Relaxed point defects in LiZrIn6 (P4/mmm)

Each is one defect in a periodic cell, named by the atoms that it adds and removes. Nearby atoms may have rearranged, and its site needn't be the most stable one. Unless it was free, the lattice is the bulk crystal's, which may come from another functional.

One Zr vacancy (In36Li6Zr5), relaxed in r2SCAN:
47
Lattice="6.3543 -6.3543 4.4341 -6.3543 -6.3543 -4.4341 -6.3543 0 -17.7365" pbc="T T T"
In -9.527 -6.348 -17.735
In -6.365 -3.177 -17.725
In -4.746 -11.106 -15.572
In -4.746 -7.957 -15.572
In -7.934 -7.919 -15.557
In -7.904 -4.808 -15.53
In -4.799 -4.791 -15.53
In -4.799 -1.564 -15.53
In -6.354 -9.531 -13.302
Zr -3.194 -9.531 -13.285
Li -6.354 -6.379 -13.302
In -3.173 -6.36 -13.301
In -6.354 -3.177 -13.302
Zr -3.234 -3.177 -13.302
In -1.55 -7.901 -11.096
In -4.804 -4.808 -11.075
In -1.58 -4.79 -11.123
In -4.804 -1.547 -11.075
In -4.774 -11.144 -11.048
In -4.774 -7.919 -11.048
Zr -3.121 -9.531 -8.868
Li -6.398 -6.384 -8.866
In -3.181 -6.348 -8.869
Li 0 -6.329 -8.868
Zr -3.16 -3.177 -8.885
In -3.181 -0.006 -8.869
In -1.555 -11.145 -6.64
In -4.782 -7.92 -6.648
In -1.555 -7.918 -6.64
In -1.608 -4.751 -6.598
In -4.749 -4.747 -6.598
In -1.608 -1.603 -6.598
Zr -3.177 -9.531 -4.434
In 0.01 -9.531 -4.446
Li -6.311 -6.325 -4.436
In -3.177 -6.32 -4.434
Li -0.043 -6.325 -4.432
In -0.03 -3.177 -4.44
In -1.605 -4.747 -2.27
In -1.605 -1.607 -2.27
In -1.573 -11.143 -2.22
In 1.605 -7.961 -2.164
In -1.573 -7.92 -2.22
In 1.573 -4.788 -2.214
In 0.03 -9.531 0.006
Li 0.043 -6.384 -0.002
In 3.177 -6.388 0
